Relaxed surfaces of Rb4Sn2Te7 (C2/c)

Miller indices refer to the conventional cell with roughly a = 16.1 Å, b = 7.6 Å, c = 18.7 Å, beta = 105.8°. A slab's termination, or an adsorbate's site, needn't be the most stable one. Unless it was free, the lattice is the bulk crystal's, which may come from another functional.

A (11-1) slab (16 Rb, 8 Sn and 28 Te atoms), relaxed in r2SCAN+rVV10:
52
Lattice="8.9835 0 0 -1.3613 18.3443 0 0 0 28.2002" pbc="T T F"
Te 0.592 11.531 7.893
Rb 1.926 15.315 8.281
Te 2.743 0.563 8.355
Rb 6.898 6.077 8.553
Te 3.055 11.808 9.048
Te 6.096 9.556 9.055
Te 6.964 2.312 9.317
Te 1.167 7.213 9.668
Sn -0.263 9.508 9.656
Sn 4.99 0.317 9.82
Rb 2.888 3.942 9.874
Te 4.951 16.322 10.074
Rb 6.642 12.99 10.318
Rb -1.105 18.209 11.364
Sn 2.091 12.684 11.563
Te 0.542 14.904 11.622
Rb 3.742 8.885 11.839
Sn 7.133 3.422 11.903
Te 5.547 5.613 11.916
Te 0.246 10.645 12.191
Te 3.847 1.141 12.256
Te 0.73 3.398 12.746
Te 4.243 12.374 13.184
Rb -0.197 6.936 13.281
Rb 3.519 16.015 13.529
Te 6.236 1.37 13.583
Te 6.428 9.685 14.617
Rb 7.783 13.385 14.671
Rb 3.878 4.119 14.919
Te 7.06 17.026 15.016
Te 2.951 7.657 15.454
Te -0.166 9.915 15.944
Te 3.434 0.411 16.009
Te 7.117 5.442 16.284
Sn 5.531 7.633 16.297
Rb -0.062 2.17 16.361
Te 1.777 14.496 16.578
Sn 0.228 16.716 16.637
Rb 3.424 11.191 16.836
Rb 4.661 16.41 17.882
Te 6.351 13.078 18.126
Rb 0.792 7.113 18.326
Sn 7.674 10.739 18.38
Sn 3.943 1.547 18.544
Te 2.513 3.842 18.532
Te 5.7 8.744 18.883
Te 6.568 1.5 19.145
Te -0.736 17.591 19.152
Rb 5.766 4.978 19.648
Te 0.938 10.492 19.845
Rb 0.393 14.085 19.919
Te 1.727 17.868 20.308

A (111) slab (16 Rb, 8 Sn and 28 Te atoms), relaxed in r2SCAN+rVV10:
52
Lattice="8.9835 0 0 1.1595 19.8309 0 0 0 26.9144" pbc="T T F"
Te 3.147 19.442 7.937
Rb 8.92 12.028 8.246
Te 2.019 4.817 8.371
Te 4.419 0.715 8.538
Rb 8.214 2.335 8.679
Te 2.347 14.818 8.657
Te 3.375 10.474 8.883
Rb 5.509 16.749 9.179
Rb 4.831 6.968 9.38
Te 8.238 8.598 9.623
Sn 3.441 3.051 9.796
Sn 3.813 13.046 10.027
Te 8.638 18.856 10.169
Te 6.445 13.476 10.599
Sn 2.305 19.172 10.615
Sn 1.57 9.398 10.777
Te 5.702 3.848 11.096
Te 1.612 1.937 11.65
Rb 9.182 5.622 11.645
Rb 9.628 15.656 11.869
Te 9.521 11.703 12.005
Te 3.775 17.624 12.274
Rb 5.956 10.214 12.392
Te 3.029 7.887 12.477
Rb 5.148 0.508 12.674
Te 2.999 12.686 12.703
Te 7.795 2.897 14.211
Rb 5.646 15.075 14.241
Te 7.765 7.696 14.437
Rb 4.838 5.368 14.523
Te 8.178 17.79 14.64
Te 1.273 3.88 14.909
Rb 2.326 19.757 15.046
Rb 1.612 9.96 15.27
Te 9.182 13.646 15.265
Te 5.092 11.734 15.819
Sn 9.224 6.185 16.137
Te 4.349 2.106 16.315
Sn 9.649 16.242 16.299
Te 3.316 16.558 16.746
Sn 6.981 2.537 16.887
Sn 7.353 12.532 17.118
Te 2.556 6.985 17.292
Rb 5.962 8.615 17.534
Rb 6.444 18.664 17.735
Te 7.419 5.108 18.031
Rb 2.58 13.247 18.235
Te 8.447 0.764 18.257
Te 6.375 14.868 18.376
Te 8.775 10.765 18.544
Rb 1.874 3.555 18.668
Te 8.806 15.972 18.977

A (001) slab (8 Rb, 4 Sn and 14 Te atoms), relaxed in r2SCAN+rVV10:
26
Lattice="7.6195 0 0 -3.8097 8.1356 0 0 0 32.6365" pbc="T T F"
Te -1.713 4.938 7.917
Rb 2.004 5.297 8.59
Te 5.34 0.633 9.977
Sn 5.828 3.297 10.038
Rb -2.148 7.863 10.181
Te 0.577 3.18 11.568
Te 4.075 4.527 11.894
Te 0.609 5.863 12.169
Rb 5.485 1.147 13.671
Sn -1.756 5.766 13.689
Te 1.592 0.297 13.853
Rb 2.052 3.934 15.208
Te -1.715 4.136 15.837
Te 1.715 7.287 16.799
Rb -2.052 7.489 17.429
Te 2.218 2.99 18.784
Sn 1.756 5.657 18.947
Rb 5.944 2.14 18.966
Te -0.609 5.56 20.468
Te 3.545 6.896 20.743
Te 3.233 0.108 21.069
Rb 2.148 3.56 22.455
Sn 1.791 8.126 22.598
Te 6.089 2.655 22.659
Rb -2.004 6.126 24.047
Te 1.713 6.484 24.72

A (110) slab (16 Rb, 8 Sn and 28 Te atoms), relaxed in r2SCAN+rVV10:
52
Lattice="8.9835 0 0 -4.5926 17.8122 0 0 0 29.8691" pbc="T T F"
Te 2.757 3.227 8.035
Rb 3.311 6.893 8.027
Te 6.878 5.233 8.163
Rb -1.334 17.741 9.345
Te 5.644 9.414 9.38
Sn 5.019 3.563 9.467
Sn -1.837 7.296 10.061
Te -2.729 14.07 10.432
Te 6.326 1.486 10.603
Rb -0.301 11.074 10.608
Te 0.794 7.576 10.738
Rb 0.254 3.799 10.931
Te 3.904 5.284 11.405
Te -0.273 14.806 11.413
Rb 3.337 16.381 12.163
Te 2.76 12.71 12.312
Te 6.323 6.036 12.454
Te 1.855 0.833 12.586
Rb 3.878 9.081 12.62
Sn 5.399 12.876 12.862
Sn -1.241 16.565 13.442
Te -2.071 10.857 13.82
Rb 4.905 2.567 13.87
Rb -0.019 7.813 14.608
Te -3.124 14.927 14.746
Te -0.472 4.126 14.825
Te 0.921 16.873 15.044
Te 3.574 6.071 15.123
Rb 0.469 13.185 15.261
Rb 0.137 0.619 15.999
Te 2.52 10.141 16.049
Sn 1.69 4.433 16.427
Sn 4.033 8.122 17.008
Rb 5.554 11.917 17.249
Te 3.186 2.354 17.283
Te 3.11 14.962 17.415
Te 6.672 8.288 17.557
Rb 6.095 4.618 17.706
Te 0.722 6.192 18.456
Te -3.455 15.714 18.464
Rb 0.195 17.2 18.938
Te -0.345 13.422 19.131
Te 7.699 1.701 19.266
Rb 0.75 9.924 19.261
Te 3.178 6.928 19.437
Sn 2.286 13.702 19.808
Sn 4.414 17.435 20.402
Rb 1.783 3.257 20.524
Te 3.788 11.584 20.49
Te 2.555 15.765 21.706
Rb -2.862 14.105 21.842
Te -2.308 17.771 21.834

A (311) slab (24 Rb, 12 Sn and 42 Te atoms), relaxed in r2SCAN+rVV10 with the first 36 atoms held:
78
Lattice="14.0291 0 0 -3.3958 19.5724 0 0 0 30.6314" pbc="T T F"
Te 13.172 3.222 13.113
Te 8.198 11.148 13.08
Te 4.922 15.477 13.21
Te 1.053 18.751 13.179
Te 11.842 7.943 13.256
Te 9.356 1.527 13.428
Te 2.437 9.06 13.381
Te 1.107 13.781 13.524
Te 9.83 17.825 13.458
Te 6.081 5.855 13.557
Rb 4.532 11.954 14.438
Te 11.524 13.937 14.465
Rb 5.834 2.288 14.693
Te 0.705 4.634 14.875
Rb 1.427 0.756 15.08
Sn 11.303 2.457 15.072
Rb -0.52 10.618 15.241
Sn 9.341 12.324 15.242
Sn 12.759 6.569 15.39
Rb 8.591 8.275 15.391
Sn 10.797 16.435 15.56
Rb 6.644 18.137 15.551
Te 7.366 14.259 15.757
Rb 2.237 16.605 15.939
Te 10.576 4.956 16.167
Rb 3.539 6.939 16.193
Te 6.964 5.112 17.108
Te 1.991 13.038 17.075
Te 12.27 1.068 17.173
Te -1.285 17.366 17.204
Te 5.635 9.832 17.25
Te 3.149 3.416 17.422
Te 10.258 10.95 17.375
Te 7.018 0.142 17.453
Te 8.929 15.67 17.518
Te -0.127 7.744 17.551
Rb 1.167 12.766 8.155
Rb 2.338 3.125 8.423
Te 0.666 9.237 9.003
Te 5.462 1.188 9.07
Te 4.023 6.258 9.367
Te -1.858 19.234 9.456
Te 1.952 16.019 9.552
Te 3.888 12.078 10.518
Te 6.991 2.772 10.701
Sn 3.52 0.524 11.026
Sn 1.667 10.421 11.18
Sn 5.015 4.708 11.322
Rb 4.135 18.525 11.276
Rb 0.824 6.477 11.487
Rb 5.588 8.825 11.483
Sn 2.978 14.556 11.552
Te -0.378 12.28 11.747
Rb -1.146 16.331 11.661
Te 2.876 3.058 12.13
Rb 8.357 14.698 12.176
Rb 9.648 5.058 12.496
Rb -1.577 13.834 18.136
Rb -0.286 4.195 18.456
Te 5.195 15.834 18.502
Te 8.449 6.613 18.884
Rb 9.217 2.562 18.971
Sn 5.093 4.337 19.079
Rb 2.483 10.067 19.149
Rb 7.247 12.415 19.144
Sn 3.056 14.185 19.309
Rb 3.936 0.368 19.355
Sn 6.404 8.472 19.451
Sn 4.551 18.369 19.606
Te 1.08 16.12 19.93
Te 4.183 6.814 20.114
Te 6.119 2.874 21.079
Te 6.533 19.231 21.175
Te 4.048 12.635 21.264
Te 7.405 9.655 21.629
Te 2.609 17.704 21.561
Rb 5.733 15.767 22.209
Rb 6.904 6.127 22.476

A (100) slab (16 Rb, 8 Sn and 28 Te atoms), relaxed in r2SCAN+rVV10:
52
Lattice="7.6195 0 0 0 18.3454 0 0 0 31.1899" pbc="T T F"
Rb 1.662 8.771 8.342
Rb 5.957 17.944 8.342
Te 6.283 3.222 8.51
Te 1.337 12.395 8.51
Te 2.097 5.704 10.281
Te 5.522 14.877 10.281
Te 3.131 1.046 10.421
Te 4.489 10.218 10.421
Rb 5.887 6.297 10.455
Rb 1.732 15.47 10.455
Sn 5.576 2.372 10.95
Sn 2.044 11.544 10.95
Te 7.291 0.261 11.75
Te 0.328 9.434 11.75
Sn 2.129 7.365 12.402
Sn 5.491 16.537 12.402
Te 4.47 8.859 12.812
Te 3.149 18.032 12.812
Rb 1.682 3.343 13.129
Rb 5.938 12.515 13.129
Te 5.445 3.929 13.153
Te 2.174 13.102 13.153
Te 1.724 6.555 14.958
Te 5.896 15.728 14.958
Rb 5.818 1.06 15.44
Rb 1.801 10.233 15.44
Rb 5.611 6.535 15.749
Rb 2.009 15.707 15.749
Te 2.086 1.04 16.232
Te 5.534 10.213 16.232
Te 5.984 3.666 18.036
Te 1.636 12.838 18.036
Rb 2.128 4.252 18.061
Rb 5.492 13.425 18.061
Te 0.661 7.908 18.378
Te 6.959 17.081 18.378
Sn 1.681 0.23 18.788
Sn 5.939 9.403 18.788
Te 4.138 7.334 19.44
Te 3.481 16.507 19.44
Sn 5.853 5.223 20.24
Sn 1.766 14.396 20.24
Rb 5.542 1.298 20.734
Rb 2.078 10.47 20.734
Te 0.679 6.549 20.769
Te 6.941 15.722 20.769
Te 1.713 1.89 20.909
Te 5.907 11.063 20.909
Te 5.146 4.373 22.68
Te 2.473 13.546 22.68
Rb 5.472 7.997 22.848
Rb 2.148 17.169 22.848

A (112) slab (24 Rb, 12 Sn and 42 Te atoms), relaxed in r2SCAN+rVV10 with the first 48 atoms held:
78
Lattice="8.9835 0 0 -2.0718 23.7589 0 0 0 33.9857" pbc="T T F"
Te -0.269 20.704 12.521
Rb 2.735 18.085 12.659
Rb 1.193 4.311 12.869
Te 6.987 2.401 13.089
Rb 5.919 13.559 13.202
Te 2.409 11.774 13.313
Rb 2.382 23.436 13.291
Te 4.293 6.682 13.412
Te -0.168 15.888 13.449
Sn 6.915 7.241 13.828
Te 7.295 10.009 14.234
Te 6.02 22.228 14.613
Sn 8.471 1.237 15.019
Te 2.11 1.796 15.435
Te 4.499 16.35 15.398
Te 1.923 20.464 15.534
Rb 1.949 8.802 15.556
Rb -1.588 18.679 15.645
Te 8.399 6.078 15.758
Rb 5.21 4.167 15.978
Rb 1.596 14.152 16.188
Te 4.601 11.533 16.326
Sn 4.126 21.619 16.616
Te 7.041 12.685 16.828
Te 5.114 0.399 17.157
Sn 5.957 15.223 17.37
Te 7.555 1.551 17.66
Rb -0.496 22.691 17.798
Rb 6.946 8.917 18.008
Te 3.756 7.006 18.227
Rb 2.688 18.164 18.341
Rb 1.222 4.282 18.43
Te -0.823 16.379 18.451
Te 1.062 11.288 18.55
Te 5.584 20.493 18.588
Sn 3.684 11.847 18.967
Te 4.063 14.614 19.373
Te 4.861 3.075 19.752
Sn 5.24 5.843 20.158
Te 1.268 20.955 20.537
Te 7.862 6.402 20.574
Te 0.763 1.31 20.673
Rb 7.702 13.407 20.695
Rb 4.164 23.284 20.784
Te 5.168 10.683 20.897
Rb 1.978 8.773 21.116
Rb -1.635 18.758 21.326
Te 1.369 16.139 21.465
Te -0.983 21.794 8.143
Rb 5.634 18.973 8.369
Te 0.186 17.631 9.377
Sn 0.564 20.434 9.83
Te 7.772 11.913 10.316
Te 3.177 20.948 10.355
Te 5.074 15.901 10.474
Rb 1.61 14.257 10.678
Rb 6.094 23.165 10.9
Te 7.794 6.847 11.182
Rb 4.932 9.643 11.264
Sn 7.358 16.995 11.448
Te 1.232 8.06 11.587
Te 6.274 19.507 12.095
Sn 0.197 10.624 12.193
Sn 2.974 2.459 21.792
Te 3.809 17.336 21.891
Te 1.94 5.023 22.398
Sn 2.726 19.848 22.538
Rb 7.223 3.441 22.722
Te 4.361 6.237 22.804
Rb 3.989 13.678 23.085
Rb -0.51 22.586 23.308
Te 5.01 20.942 23.512
Te 6.907 15.895 23.63
Te 4.384 1.171 23.67
Sn 0.536 16.409 24.155
Te 0.914 19.212 24.609
Rb 4.45 17.87 25.617
Te 2.083 15.049 25.843

A (011) slab (32 Rb, 16 Sn and 56 Te atoms), relaxed in r2SCAN+rVV10 with the first 48 atoms held:
104
Lattice="16.2713 0 0 4.8484 19.264 0 0 0 31.2351" pbc="T T F"
Rb 4.203 8.434 12.409
Te 14.565 17.367 12.485
Te 16.136 2.072 12.581
Rb 6.627 17.945 12.691
Te 5.428 0.162 12.801
Te 2.56 2.552 12.788
Rb 12.719 0.262 12.941
Sn 10.517 9.854 13.011
Sn 8.093 0.094 13.309
Te 7.853 9.532 13.409
Rb 15.143 9.702 13.386
Rb 5.977 3.535 14.35
Te 13.267 3.705 14.327
Sn 13.027 13.143 14.427
Sn 10.603 3.382 14.725
Rb 8.401 12.975 14.796
Te 18.56 10.685 14.948
Te 15.691 13.075 14.935
Rb 19.341 14.555 15.045
Te 4.984 11.165 15.155
Rb 16.917 4.802 15.327
Te 11.403 15.134 15.251
Te 11.772 10.792 15.359
Te 8.979 5.349 15.605
Te 4.005 6.38 15.63
Te 1.212 0.938 15.876
Rb 12.339 6.927 15.909
Te 6.43 15.86 15.984
Te 8 0.565 16.08
Rb 14.763 16.438 16.19
Te 10.695 1.045 16.287
Te 18.412 17.919 16.3
Rb 9.431 18.019 16.44
Sn 2.381 8.347 16.51
Sn 4.805 17.851 16.808
Te 15.988 8.025 16.908
Rb 7.007 8.195 16.885
Rb 14.113 2.028 17.849
Te 5.132 2.198 17.826
Sn 4.891 11.636 17.926
Sn 2.467 1.876 18.224
Rb 16.537 11.468 18.295
Te 10.424 9.178 18.447
Te 7.556 11.568 18.434
Rb 11.205 13.048 18.545
Te 13.119 9.658 18.654
Rb 8.781 3.295 18.826
Te 19.538 13.627 18.75
Te 18.654 13.68 7.867
Te 5.004 14.39 8.157
Rb 19.352 17.572 8.386
Rb 17.105 7.81 8.66
Te 4.056 9.362 8.71
Te 1.298 4.02 8.839
Te 6.399 18.863 9.108
Te 13.584 1.692 9.344
Sn 18.737 11.377 9.508
Rb 4.423 1.816 9.566
Sn 16.242 1.664 9.782
Te 16.104 11.025 9.98
Rb 6.87 11.294 10.05
Te 5.189 5.189 10.943
Sn 4.932 14.743 10.949
Rb 14.125 4.94 11.012
Sn 2.511 4.887 11.231
Te 10.441 12.186 11.416
Rb 16.619 14.373 11.456
Te 13.134 12.634 11.637
Te 7.568 14.583 11.551
Rb 11.171 15.971 11.732
Te 3.699 12.379 11.845
Te 19.526 16.638 11.908
Rb 8.671 6.207 12.062
Te 17.148 6.814 12.199
Te 12.037 7.797 12.17
Te 9.393 2.442 12.347
Te 3.591 9.288 18.888
Te 12.107 4.916 19.036
Te 17.218 3.933 19.065
Rb 4.313 5.522 19.174
Te 14.578 14.356 19.327
Te 14.133 18.615 19.39
Rb 6.661 15.022 19.503
Te 4.698 18.36 19.598
Te 10.265 16.411 19.684
Rb 17.485 16.621 19.779
Te 7.391 18.807 19.819
Sn 10.474 6.843 20.004
Rb 15.13 6.79 20.223
Te 7.795 6.541 20.292
Sn 12.901 16.251 20.287
Rb 6.114 0.436 21.185
Te 13.152 0.705 21.255
Sn 13.014 10.066 21.453
Sn 10.518 0.352 21.727
Rb 8.561 9.914 21.669
Te 15.672 10.038 21.891
Te 11.434 12.131 22.128
Te 11.686 7.71 22.396
Te 8.928 2.367 22.525
Rb 12.15 3.92 22.575
Rb 14.752 13.422 22.849
Te 12.829 16.604 23.078
Te 15.45 17.314 23.368

A (310) slab (24 Rb, 12 Sn and 42 Te atoms), relaxed in r2SCAN+rVV10 with the first 50 atoms held:
78
Lattice="14.0291 0 0 2.8117 18.1287 0 0 0 33.0924" pbc="T T F"
Rb 5.03 11.313 12.222
Te 8.644 3.901 12.418
Te 14.406 6.004 12.585
Sn 6.293 15.216 12.612
Te 9.724 17.382 12.899
Te 7.314 8.474 13.597
Te 11.13 10.197 13.664
Sn 4.937 1.028 13.828
Rb 10.739 6.49 14.087
Rb 0.77 2.692 14.205
Te 5.566 17.412 14.231
Te 2.008 12.433 14.424
Te 7.26 13.398 14.356
Te 3.702 8.419 14.549
Rb 5.687 5.01 14.575
Rb 9.747 1.212 14.693
Sn 1.52 6.674 14.952
Te 12.168 15.633 15.116
Te 15.983 17.357 15.183
Te 13.573 8.448 15.881
Te 6.081 1.698 16.195
Sn 2.975 10.614 16.168
Te 11.842 3.801 16.362
Rb 12.852 12.276 16.534
Rb 8.646 16.097 16.517
Rb 8.444 10.696 16.575
Rb 4.239 14.517 16.558
Te 2.437 4.863 16.73
Te 8.198 6.967 16.897
Sn 14.115 16.179 16.925
Te 0.705 0.217 17.212
Te 15.136 9.437 17.91
Te 4.922 11.16 17.977
Sn 12.759 1.99 18.14
Rb 4.532 7.453 18.399
Te 10.576 0.246 18.543
Rb 8.591 3.654 18.517
Te 9.83 13.396 18.737
Te 15.082 14.36 18.668
Rb 13.509 5.973 18.888
Te 11.524 9.381 18.862
Rb 3.539 2.175 19.006
Sn 9.341 7.637 19.265
Te 5.961 16.596 19.428
Te 6.964 0.191 19.495
Te 7.366 9.411 20.193
Te 13.902 2.661 20.508
Sn 10.797 11.577 20.48
Te 5.635 4.764 20.675
Rb 12.06 15.48 20.871
Rb 7.51 8.654 8.132
Te 7.058 5.018 8.158
Rb 6.793 1.929 10.083
Te 8.172 11.537 10.216
Te 10.199 7.486 10.356
Rb 2.06 0.076 10.629
Sn 8 5.733 10.565
Te 8.246 16.303 10.84
Te 4.33 14.663 10.875
Te 5.886 7.378 11.502
Sn 9.193 9.65 11.839
Te 3.928 2.849 12.101
Rb 14.556 9.644 12.476
Rb 10.349 13.562 12.453
Rb 6.741 13.231 20.639
Rb 16.564 17.149 20.617
Te 10.351 5.815 20.991
Sn 7.897 17.143 21.253
Te 8.393 1.287 21.591
Te 12.76 12.13 22.217
Te 8.844 10.491 22.253
Sn 6.278 2.932 22.527
Rb 12.218 8.589 22.463
Te 4.079 1.178 22.736
Te 8.918 15.256 22.877
Rb 7.486 6.735 23.009
Te 7.221 3.646 24.934
Rb 6.768 0.01 24.96

A (51-1) slab (32 Rb, 16 Sn and 56 Te atoms), relaxed in r2SCAN+rVV10 with the first 58 atoms held:
104
Lattice="19.8648 0 0 -9.2921 18.5121 0 0 0 31.9724" pbc="T T F"
Rb 2.416 15.152 12.269
Sn 13.002 10.435 12.451
Sn 2.945 10.706 12.578
Sn 6.278 16.003 13.429
Sn -3.779 16.274 13.556
Rb 6.807 11.557 13.738
Te 0.701 11.967 13.713
Te -8.251 18.261 13.755
Te 10.826 0.071 13.906
Te 2.006 4.506 13.915
Rb -3.243 11.813 13.858
Te -1.193 15.183 13.859
Rb 5.411 6.065 14.146
Te 11.685 5.06 14.174
Te 5.948 0.448 14.268
Rb 15.157 6.47 14.336
Rb 0.436 8.1 14.654
Te 9.645 14.122 14.721
Rb 10.182 8.506 14.844
Te 3.908 9.511 14.816
Rb -1.029 2.757 15.132
Te 13.587 10.065 15.075
Te 4.767 14.499 15.084
Te 7.494 17.9 15.131
Te -5.313 14.822 15.234
Te 14.891 2.604 15.277
Rb 8.786 3.013 15.252
Sn 10.08 16.808 15.434
Sn 0.023 17.08 15.561
Sn 12.647 3.864 16.412
Sn 2.591 4.136 16.539
Te -1.881 6.122 16.738
Rb 3.884 17.931 16.721
Te -2.221 18.34 16.695
Te 5.176 3.044 16.842
Rb -6.165 18.187 16.841
Te 7.903 6.444 16.889
Te -0.916 10.879 16.898
Rb 2.488 12.438 17.129
Te 8.762 11.433 17.157
Te 3.025 6.822 17.251
Rb 12.234 12.844 17.319
Rb -2.487 14.473 17.636
Te 16.015 1.983 17.704
Rb 7.259 14.879 17.826
Te 0.986 15.884 17.798
Te 11.136 2.361 18.066
Te 13.863 5.761 18.113
Rb -3.952 9.131 18.114
Te 10.664 16.438 18.057
Te 1.056 2.683 18.217
Rb 5.863 9.387 18.234
Te 11.969 8.977 18.26
Sn 16.449 4.669 18.416
Sn 6.392 4.941 18.543
Sn 9.725 10.238 19.394
Sn -0.332 10.509 19.521
Rb 10.254 5.792 19.703
Te -1.323 9.805 7.979
Te 8.139 10.715 8.263
Rb 1.8 11.549 8.501
Rb 11.489 12.035 8.701
Te 11.427 8.232 9.256
Rb 15.367 8.828 9.405
Rb 5.333 8.964 9.639
Sn 9.185 9.503 10.421
Sn -0.789 9.674 10.605
Te -5.406 12.044 10.835
Te 4.418 12.266 10.933
Te -4.356 16.524 10.947
Te 1.823 8.635 11.009
Te 5.269 17.204 11.249
Te -0.524 12.425 11.281
Rb -1.082 18.029 11.429
Rb 8.667 18.382 11.609
Te 12.615 7.729 11.672
Te 7.704 8.006 12.103
Te 10.366 11.393 12.176
Te 8.452 14.625 12.279
Rb -7.374 14.918 12.321
Te -2.432 8.489 12.373
Te -4.763 12.454 19.599
Rb 0.18 6.026 19.651
Te 4.218 6.319 19.694
Te 2.304 9.551 19.797
Te 4.966 12.938 19.869
Te 0.055 13.215 20.3
Rb 4.003 2.562 20.364
Rb 13.752 2.915 20.543
Te 7.401 3.74 20.723
Te 13.194 8.519 20.692
Te 17.026 4.42 21.026
Te 8.252 8.678 21.039
Te 10.847 12.309 20.964
Te -1.788 8.9 21.137
Sn 13.459 11.27 21.367
Sn 3.485 11.441 21.552
Rb 7.337 11.98 22.333
Rb -2.696 12.116 22.567
Te 1.244 12.711 22.716
Rb 1.181 8.909 23.271
Rb 10.87 9.395 23.471
Te 4.531 10.229 23.709
Te 13.993 11.138 23.993

A (10-1) slab (16 Rb, 8 Sn and 28 Te atoms), relaxed in r2SCAN+rVV10 with the first 24 atoms held:
52
Lattice="7.6195 0 0 0 21.0601 0 0 0 31.4128" pbc="T T F"
Rb 5.562 4.364 13.62
Te 7.003 7.983 13.563
Rb 5.868 14.895 13.62
Te 4.426 18.513 13.563
Te 1.712 3.957 14.119
Te 2.098 14.487 14.119
Rb 1.662 0.266 14.154
Rb 2.148 10.796 14.154
Sn 1.743 6.648 14.314
Sn 2.067 17.178 14.314
Te 5.383 0.849 14.785
Te 6.046 11.379 14.785
Te 2.236 7.977 16.628
Te 1.574 18.507 16.628
Sn 5.877 2.177 17.098
Sn 5.552 12.707 17.098
Te 5.907 4.869 17.294
Rb 5.957 8.559 17.258
Te 5.522 15.399 17.294
Rb 5.472 19.089 17.258
Rb 2.058 4.461 17.793
Rb 1.752 14.991 17.793
Te 0.616 0.843 17.85
Te 3.193 11.373 17.85
Te 2.899 7.38 8.115
Te 0.911 17.91 8.115
Rb 5.232 10.025 9.782
Rb 6.197 20.555 9.782
Sn 1.74 8.414 10.271
Sn 2.07 18.944 10.271
Rb 2.254 4.46 10.405
Rb 1.556 14.99 10.405
Te 2.497 0.552 10.542
Te 1.313 11.082 10.542
Te 6.989 6.998 10.976
Te 4.44 17.528 10.976
Te 3.495 7.574 12.344
Te 0.314 18.104 12.344
Te 4.124 1.252 19.068
Te 7.305 11.782 19.068
Te 0.63 1.828 20.437
Te 3.18 12.358 20.437
Te 5.123 8.273 20.87
Te 6.306 18.803 20.87
Rb 5.366 4.366 21.008
Rb 6.063 14.896 21.008
Sn 5.88 0.411 21.142
Sn 5.55 10.941 21.142
Rb 1.423 9.33 21.63
Rb 2.387 19.86 21.63
Te 4.72 1.446 23.297
Te 6.709 11.976 23.297

A (31-1) slab (24 Rb, 12 Sn and 42 Te atoms), relaxed in r2SCAN+rVV10 with the first 46 atoms held:
78
Lattice="14.0291 0 0 -5.01 17.6993 0 0 0 31.6041" pbc="T T F"
Te 3.952 12.957 12.326
Te 6.584 2.177 12.367
Sn 6.135 14.747 12.36
Sn 1.361 5.892 12.549
Te 10.554 11.016 12.751
Rb 6.83 5.873 12.963
Rb 1.967 16.269 13.132
Te 0.34 12.672 13.236
Rb -3.085 14.715 13.245
Rb 11.237 7.415 13.309
Rb 2.918 2.282 13.942
Rb 2.624 9.582 13.878
Te -0.507 4.326 13.951
Rb 11.895 0.728 14.056
Rb 7.032 11.125 14.224
Te 3.308 5.981 14.436
Sn -1.528 11.105 14.638
Sn 7.727 2.25 14.827
Te 7.278 14.82 14.82
Te 9.91 4.04 14.861
Te 1.903 13.136 15.445
Te -0.99 16.819 15.494
Te 8.216 7.964 15.718
Te -0.562 8.916 15.886
Te 8.644 0.061 16.11
Te 5.752 3.744 16.159
Te -2.255 12.84 16.743
Te 0.376 2.06 16.784
Sn -0.073 14.63 16.778
Sn 9.183 5.775 16.966
Te 4.346 10.899 17.168
Rb 0.622 5.756 17.381
Rb -4.24 16.152 17.549
Rb 5.03 7.298 17.726
Te 8.162 12.554 17.653
Rb 4.737 14.598 17.662
Rb 10.446 9.465 18.295
Rb 10.739 2.165 18.359
Te 7.314 4.209 18.368
Rb 5.687 0.611 18.473
Rb 0.824 11.008 18.641
Te 11.13 5.864 18.853
Sn 6.293 10.988 19.056
Sn 1.52 2.133 19.244
Te 1.071 14.703 19.237
Te 3.702 3.923 19.278
Te 13.251 2.184 7.87
Te 2.718 11.048 8.381
Te 6.592 12.707 8.748
Rb -0.808 5.691 8.798
Rb 3.27 14.58 9.033
Rb 7.998 16.455 9.011
Rb 3.285 7.614 9.255
Sn 4.683 11.211 10.203
Sn 0.139 2.324 10.386
Te 2.301 4.163 10.518
Te 8.107 13.257 10.964
Te 5.114 16.944 11.145
Te 0.319 8.072 11.335
Te 5.66 9.042 11.48
Te 12.049 3.693 11.704
Te 0.81 0.15 11.82
Te 6.844 16.731 19.785
Te 9.634 13.188 19.901
Te 1.995 7.838 20.124
Te 7.335 8.808 20.269
Te -2.47 17.636 20.459
Te -0.453 3.623 20.64
Te 5.353 12.717 21.086
Sn 7.515 14.556 21.218
Sn 2.971 5.67 21.401
Rb 4.37 9.266 22.349
Rb 13.686 0.425 22.593
Rb 4.384 2.3 22.571
Rb 8.462 11.189 22.806
Te 1.062 4.173 22.856
Te 4.936 5.832 23.223
Te 8.433 14.696 23.734
